Relaxed point defects in Ba2Y2O5 (C2/m)

Each is one defect in a periodic cell, named by the atoms that it adds and removes. Nearby atoms may have rearranged, and its site needn't be the most stable one. Unless it was free, the lattice is the bulk crystal's, which may come from another functional.

One interstitial Be atom (Ba16BeO40Y16, charge +2), loosely relaxed in r2SCAN:
73
Lattice="3.9297 -8.5982 -5.8923 -3.9297 -8.5982 5.8923 -12.3456 0 0.0025" pbc="T T T"
O -8.454 -8.589 -5.808
Ba -3.889 -8.584 -5.753
O -4.655 -10.737 -4.259
O -4.687 -6.438 -4.254
O 1.293 -9.347 -4.116
O -7.896 -10.74 -3.604
Be 0.873 -10.741 -3.568
O -1.799 -8.587 -3.556
O -7.98 -6.442 -3.633
Y -2.499 -10.739 -3.471
Y -2.478 -6.419 -3.456
Y -8.562 -8.632 -3.431
Y 0.295 -4.281 -2.516
Y -5.895 -10.741 -2.411
O -0.152 -10.741 -2.364
Y -5.913 -6.415 -2.419
Y 0.196 -13.01 -2.3
O -6.579 -12.899 -2.268
O -6.577 -8.58 -2.268
Y 0.2 -8.471 -2.3
O -6.577 -4.274 -2.251
O -0.408 -6.382 -2.244
O -9.887 -13.002 -1.659
O -9.89 -8.478 -1.666
O -3.641 -10.745 -1.601
O -3.66 -6.391 -1.592
O -9.863 -4.271 -1.614
Ba -4.457 -12.916 -0.168
Ba -10.622 -10.744 -0.151
Ba -4.457 -8.567 -0.166
Ba -1.523 -2.144 -0.171
Ba -10.606 -15.107 -0.097
O -0.039 -12.913 -0.061
O -0.037 -8.568 -0.061
Ba -10.606 -6.374 -0.092
Ba -4.445 -4.243 -0.128
Ba -10.573 -2.144 -0.118
O -6.153 -15.062 -0.007
O -6.16 -10.74 -0.036
O -6.15 -6.419 0
O -6.116 -2.142 0.032
Ba -1.658 -15.073 0.136
Ba -7.853 -12.917 0.123
Ba -7.853 -8.561 0.12
Ba -1.658 -6.408 0.139
O -12.382 -4.295 0.082
Ba -7.817 -4.298 0.14
Ba -1.698 -10.737 0.178
O -2.417 -12.947 1.584
O -8.633 -10.733 1.558
O -2.419 -8.526 1.588
O -8.614 -6.438 1.638
O -2.627 -3.543 1.784
O -5.714 -12.886 2.215
O -11.904 -10.743 2.192
O -5.718 -8.597 2.217
Y -6.388 -10.741 2.334
O -11.914 -6.441 2.262
O -5.728 -4.294 2.337
Y -6.406 -6.463 2.436
Y -12.547 -12.897 2.455
Y -12.547 -8.585 2.456
Y -12.495 -4.249 2.461
Y -9.827 -10.741 3.408
Y -3.636 -8.601 3.381
O -4.205 -10.74 3.454
Y -9.844 -6.468 3.474
O -10.508 -8.61 3.639
O -4.337 -6.5 3.65
O -7.619 -10.745 4.202
O -13.793 -8.62 4.278
O -7.589 -6.498 4.301
Ba -8.375 -8.641 5.762
